Relaxed surfaces of YZr3N4 (Cmmm)

Miller indices refer to the conventional cell with roughly a = 9.3 Å, b = 6.6 Å, c = 3.3 Å. A slab's termination, or an adsorbate's site, needn't be the most stable one. Unless it was free, the lattice is the bulk crystal's, which may come from another functional.

A (021) slab (16 N, 4 Y and 12 Zr atoms), relaxed in RPBE:
32
Lattice="6.6276 0 0 0.0004 6.6276 0 0 0 22.4396" pbc="T T F"
N 1.616 1.615 7.644
N 5.024 1.628 7.74
Y 3.322 3.322 7.656
N 1.628 5.024 7.74
N 5.029 5.029 7.687
Zr 0.016 0.016 7.841
Zr 6.626 3.343 7.879
Zr 3.344 6.626 7.879
N 6.612 6.612 9.923
N 3.366 3.365 9.982
N 6.616 3.361 9.988
N 3.361 6.616 9.988
Y 1.686 1.686 10.091
Zr 4.962 1.704 10.13
Zr 1.704 4.962 10.13
Zr 4.974 4.974 10.081
Y 0.009 0.009 12.348
Zr 6.62 3.362 12.31
Zr 3.362 6.619 12.31
Zr 3.349 3.349 12.359
N 1.711 1.711 12.516
N 4.963 1.707 12.452
N 1.708 4.963 12.452
N 4.958 4.958 12.458
Zr 1.68 1.68 14.598
Zr 4.98 1.697 14.561
Zr 1.698 4.98 14.561
N 3.299 0.068 14.699
N 0.068 3.299 14.699
N 0.08 0.08 14.796
N 3.295 3.294 14.752
Y 5.002 5.001 14.783

A (021) slab with H added as an adsorbate (1 H, 16 N, 4 Y and 12 Zr atoms), relaxed in RPBE with the first 16 atoms held:
33
Lattice="6.6276 0 0 0.0004 6.6276 0 0 0 22.4396" pbc="T T F"
N 1.616 1.615 6.394
Y 3.322 3.322 6.406
N 5.029 5.029 6.437
N 5.024 1.628 6.49
N 1.628 5.024 6.49
Zr 0.016 0.016 6.591
Zr 6.626 3.343 6.629
Zr 3.344 6.626 6.629
N 3.366 3.365 8.732
N 6.616 3.361 8.738
N 3.361 6.616 8.738
N 6.612 6.612 8.673
Y 1.686 1.686 8.841
Zr 4.974 4.974 8.831
Zr 4.962 1.704 8.88
Zr 1.704 4.962 8.88
Zr 0 3.385 11.08
Zr 3.343 3.362 11.117
Y 0.012 6.614 11.115
Zr 3.351 6.607 11.088
N 4.967 1.713 11.205
N 1.702 1.714 11.273
N 1.708 4.958 11.254
N 4.951 4.954 11.25
N 3.326 0.142 13.329
Zr 4.992 1.695 13.297
Zr 1.701 1.679 13.351
N 3.317 3.221 13.378
N 0.059 3.316 13.467
Zr 1.67 4.979 13.49
N 0.068 0.062 13.557
Y 4.912 5.004 13.674
H 2.725 5.021 15.221

A (021) slab with H added as an adsorbate (1 H, 16 N, 4 Y and 12 Zr atoms), relaxed in RPBE with the first 16 atoms held:
33
Lattice="6.6276 0 0 0.0004 6.6276 0 0 0 22.4396" pbc="T T F"
N 1.616 1.615 6.394
Y 3.322 3.322 6.406
N 5.029 5.029 6.437
N 5.024 1.628 6.49
N 1.628 5.024 6.49
Zr 0.016 0.016 6.591
Zr 6.626 3.343 6.629
Zr 3.344 6.626 6.629
N 3.366 3.365 8.732
N 6.616 3.361 8.738
N 3.361 6.616 8.738
N 6.612 6.612 8.673
Y 1.686 1.686 8.841
Zr 4.974 4.974 8.831
Zr 4.962 1.704 8.88
Zr 1.704 4.962 8.88
Zr 3.367 3.367 11.121
Zr 6.601 3.382 11.086
Zr 3.382 6.6 11.086
Y 6.624 6.623 11.121
N 4.962 1.711 11.223
N 1.711 4.962 11.223
N 4.954 4.954 11.185
N 1.711 1.711 11.281
Zr 4.979 1.712 13.335
Zr 1.712 4.979 13.335
N 3.306 0.078 13.406
Zr 1.679 1.679 13.358
N 0.078 3.306 13.406
N 3.294 3.294 13.429
N 0.093 0.093 13.513
Y 5.015 5.014 13.874
H 4.822 4.822 15.911

A (021) slab with OH added as an adsorbate (1 H, 16 N, 1 O, 4 Y and 12 Zr atoms), relaxed in RPBE with the first 16 atoms held:
34
Lattice="6.6276 0 0 0.0004 6.6276 0 0 0 22.4396" pbc="T T F"
N 1.616 1.615 6.394
Y 3.322 3.322 6.406
N 5.029 5.029 6.437
N 5.024 1.628 6.49
N 1.628 5.024 6.49
Zr 0.016 0.016 6.591
Zr 6.626 3.343 6.629
Zr 3.344 6.626 6.629
N 3.366 3.365 8.732
N 6.616 3.361 8.738
N 3.361 6.616 8.738
N 6.612 6.612 8.673
Y 1.686 1.686 8.841
Zr 4.974 4.974 8.831
Zr 4.962 1.704 8.88
Zr 1.704 4.962 8.88
Zr 0.015 3.377 11.08
Zr 3.339 3.366 11.107
Y 0.024 6.619 11.11
Zr 3.343 6.601 11.083
N 4.962 1.71 11.218
N 1.714 4.959 11.245
N 4.957 4.956 11.229
N 1.712 1.711 11.276
Zr 4.987 1.693 13.304
N 3.313 0.093 13.4
Zr 1.683 1.688 13.355
N 0.051 3.284 13.402
N 3.308 3.274 13.447
N 0.054 0.107 13.523
Zr 1.691 4.984 13.588
Y 4.992 4.997 13.57
O 1.77 4.944 15.63
H 1.52 5.585 16.306

A (021) slab with OH added as an adsorbate (1 H, 16 N, 1 O, 4 Y and 12 Zr atoms), relaxed in RPBE with the first 16 atoms held:
34
Lattice="6.6276 0 0 0.0004 6.6276 0 0 0 22.4396" pbc="T T F"
N 1.616 1.615 6.394
Y 3.322 3.322 6.406
N 5.029 5.029 6.437
N 5.024 1.628 6.49
N 1.628 5.024 6.49
Zr 0.016 0.016 6.591
Zr 6.626 3.343 6.629
Zr 3.344 6.626 6.629
N 3.366 3.365 8.732
N 6.616 3.361 8.738
N 3.361 6.616 8.738
N 6.612 6.612 8.673
Y 1.686 1.686 8.841
Zr 4.974 4.974 8.831
Zr 4.962 1.704 8.88
Zr 1.704 4.962 8.88
Zr 3.349 3.365 11.107
Zr 6.626 3.386 11.08
Y 0.013 6.609 11.12
Zr 3.359 6.605 11.081
N 4.971 1.713 11.203
N 4.954 4.954 11.249
N 1.702 1.713 11.264
N 1.709 4.958 11.275
N 3.333 0.163 13.323
Zr 1.703 1.68 13.335
Zr 4.991 1.697 13.291
N 3.317 3.213 13.358
N 0.062 3.32 13.468
Zr 1.679 4.967 13.507
N 0.076 0.056 13.57
Y 4.902 5 13.709
O 2.873 4.95 15.368
H 2.778 5.768 15.883

A (021) slab with OH added as an adsorbate (1 H, 16 N, 1 O, 4 Y and 12 Zr atoms), relaxed in RPBE with the first 16 atoms held:
34
Lattice="6.6276 0 0 0.0004 6.6276 0 0 0 22.4396" pbc="T T F"
N 1.616 1.615 6.394
Y 3.322 3.322 6.406
N 5.029 5.029 6.437
N 5.024 1.628 6.49
N 1.628 5.024 6.49
Zr 0.016 0.016 6.591
Zr 6.626 3.343 6.629
Zr 3.344 6.626 6.629
N 3.366 3.365 8.732
N 6.616 3.361 8.738
N 3.361 6.616 8.738
N 6.612 6.612 8.673
Y 1.686 1.686 8.841
Zr 4.974 4.974 8.831
Zr 4.962 1.704 8.88
Zr 1.704 4.962 8.88
Zr 3.368 3.367 11.121
Zr 6.598 3.382 11.086
Zr 3.383 6.598 11.086
Y 6.621 6.621 11.121
N 4.961 1.71 11.217
N 1.71 4.961 11.217
N 4.954 4.953 11.188
N 1.712 1.711 11.278
Zr 4.98 1.709 13.324
Zr 1.709 4.98 13.324
N 3.303 0.077 13.408
Zr 1.677 1.677 13.352
N 0.077 3.302 13.407
N 3.293 3.293 13.44
N 0.098 0.098 13.507
Y 5.015 5.014 13.96
O 4.962 4.946 16.023
H 4.935 4.896 16.983
